Relaxed point defects in Ni4Pt (Imma)

Each is one defect in a periodic cell, named by the atoms that it adds and removes. Nearby atoms may have rearranged, and its site needn't be the most stable one. Unless it was free, the lattice is the bulk crystal's, which may come from another functional.

One Ni vacancy (Ni71Pt18, net moment 63.5 μB), relaxed in r2SCAN:
89
Lattice="5.7969 7.5153 6.0264 5.7969 7.5153 -6.0264 0 15.0306 24.1055" pbc="T T T"
Ni 5.797 7.549 -5.875
Ni 5.797 8.768 -3.64
Ni 7.566 9.987 -2.479
Ni 5.797 8.767 -1.223
Ni 3.847 5.004 0.024
Ni 3.878 7.522 -0.024
Ni 7.716 10.01 -0.024
Ni 7.747 12.529 0.025
Pt 1.912 3.751 1.285
Pt 5.797 8.766 1.312
Pt 9.682 13.781 1.286
Ni 5.797 11.268 1.365
Ni 3.859 5.063 2.406
Ni 3.868 7.463 2.386
Ni 7.726 10.068 2.386
Ni 7.735 12.468 2.406
Ni 9.825 15.063 3.547
Ni 1.923 5.06 3.663
Ni 5.797 10.086 3.714
Ni 5.797 12.498 3.664
Ni 3.865 6.259 4.73
Ni 7.728 11.274 4.73
Pt 3.872 8.766 4.774
Pt 7.757 13.792 4.771
Ni 5.797 12.509 6.041
Ni 5.797 15.022 6.031
Ni 9.675 17.526 6.003
Ni 5.797 9.985 6.177
Ni 3.727 8.765 7.294
Pt 3.885 11.266 7.312
Pt 7.737 16.281 7.258
Ni 7.724 13.774 7.355
Ni 1.956 7.538 8.438
Ni 5.797 12.569 8.421
Ni 5.797 14.985 8.408
Ni 9.665 17.584 8.413
Ni 4.028 9.987 9.574
Ni 3.874 12.576 9.69
Ni 7.73 14.983 9.678
Ni 7.731 17.582 9.678
Ni 1.985 8.766 10.69
Ni 5.797 13.784 10.751
Pt 5.797 16.282 10.81
Ni 9.662 18.789 10.756
Pt 5.797 11.3 10.853
Ni 3.847 12.529 12.077
Ni 3.878 15.024 12.061
Ni 7.715 15.024 12.061
Ni 7.716 17.539 12.061
Ni 7.747 20.034 12.077
Pt 5.797 13.776 13.33
Pt 5.797 18.787 13.33
Ni 1.928 11.272 13.381
Ni 5.797 16.281 13.407
Ni 9.666 21.29 13.381
Ni 3.859 12.468 14.459
Ni 3.841 15.054 14.464
Ni 7.753 17.508 14.464
Ni 7.735 20.094 14.459
Ni 1.923 12.473 15.716
Ni 5.797 15.082 15.721
Ni 5.797 17.482 15.721
Ni 5.797 20.064 15.717
Ni 9.66 22.499 15.704
Ni 3.812 16.282 16.717
Pt 3.836 13.792 16.824
Pt 7.758 18.772 16.824
Ni 7.728 21.289 16.782
Ni 5.797 17.542 18.085
Ni 5.797 20.056 18.093
Ni 9.675 25.054 18.088
Pt 3.856 16.281 19.31
Ni 7.867 23.796 19.346
Ni 3.869 18.788 19.408
Pt 7.709 21.296 19.365
Ni 1.929 14.978 20.465
Ni 5.797 17.574 20.461
Ni 5.797 19.989 20.473
Ni 9.638 25.023 20.491
Ni 7.566 22.578 21.626
Ni 3.863 17.582 21.731
Ni 3.874 19.989 21.742
Ni 5.797 18.78 22.805
Pt 1.925 16.282 22.853
Pt 5.797 21.264 22.905
Pt 9.633 26.287 22.851
Ni 7.716 22.553 24.082
Ni 5.797 21.294 25.47
Ni 5.797 22.478 27.82

One Pt vacancy (Ni72Pt17, net moment 63.4 μB), relaxed in r2SCAN:
89
Lattice="5.7969 7.5153 6.0264 5.7969 7.5153 -6.0264 0 15.0306 24.1055" pbc="T T T"
Ni 5.797 7.562 -3.647
Ni 5.797 8.768 -1.217
Ni 3.867 5.022 0.003
Ni 3.897 7.537 0.019
Ni 7.696 9.999 0.019
Ni 7.726 12.513 0.003
Pt 1.941 3.766 1.257
Ni 5.797 11.148 1.321
Pt 9.653 13.77 1.257
Ni 3.868 5.088 2.377
Ni 3.896 7.522 2.371
Ni 7.698 10.014 2.371
Ni 7.726 12.447 2.377
Ni 5.797 10.068 3.634
Ni 1.931 5.051 3.654
Ni 5.797 12.483 3.651
Ni 9.665 15.078 3.655
Ni 3.865 6.264 4.7
Ni 7.728 11.272 4.7
Pt 3.872 8.768 4.761
Pt 7.724 13.775 4.77
Ni 5.797 10.023 6.028
Ni 5.797 12.524 6.033
Ni 9.694 17.514 6.045
Pt 3.856 11.281 7.284
Pt 7.756 16.283 7.266
Ni 3.87 8.768 7.35
Ni 7.746 13.786 7.355
Ni 1.936 7.563 8.406
Ni 5.797 9.974 8.406
Ni 5.797 12.577 8.41
Ni 5.797 14.985 8.401
Ni 9.693 17.529 8.398
Ni 3.868 9.973 9.681
Ni 3.866 12.566 9.68
Ni 7.737 14.98 9.665
Ni 7.737 17.586 9.665
Ni 1.947 8.768 10.727
Ni 5.797 13.776 10.723
Ni 9.662 18.787 10.727
Pt 5.797 11.251 10.834
Pt 5.797 16.283 10.792
Ni 3.867 15.03 12.047
Ni 7.726 15.03 12.047
Ni 7.726 17.537 12.047
Ni 3.867 12.513 12.056
Pt 5.797 13.751 13.31
Pt 5.797 18.815 13.31
Ni 1.949 11.265 13.381
Ni 5.797 16.283 13.37
Ni 9.645 21.301 13.381
Ni 3.868 12.447 14.43
Ni 3.861 15.078 14.433
Ni 7.733 17.488 14.433
Ni 7.726 20.119 14.43
Ni 1.931 12.485 15.706
Ni 5.797 15.083 15.694
Ni 5.797 17.484 15.694
Ni 5.797 20.083 15.704
Ni 9.653 22.495 15.692
Pt 3.87 13.775 16.823
Ni 3.85 16.283 16.753
Pt 7.724 18.792 16.823
Ni 7.728 21.294 16.753
Ni 1.93 12.538 18.082
Ni 5.797 15.036 18.078
Ni 5.797 17.53 18.078
Ni 5.797 20.042 18.086
Ni 5.797 22.544 18.08
Pt 3.838 16.283 19.319
Pt 7.737 21.285 19.336
Ni 3.848 18.781 19.408
Ni 7.723 23.798 19.403
Ni 1.901 15.037 20.451
Ni 5.797 17.582 20.454
Ni 5.797 19.989 20.463
Ni 9.658 25.004 20.459
Ni 3.856 17.586 21.718
Ni 3.866 20 21.733
Ni 7.725 22.594 21.734
Ni 7.725 25.003 21.734
Pt 1.925 16.283 22.84
Ni 5.797 18.79 22.776
Pt 9.667 26.307 22.849
Pt 5.797 21.315 22.886
Ni 3.867 17.537 24.099
Ni 7.696 22.567 24.124
Ni 5.797 21.419 25.427
Ni 5.797 22.498 27.74
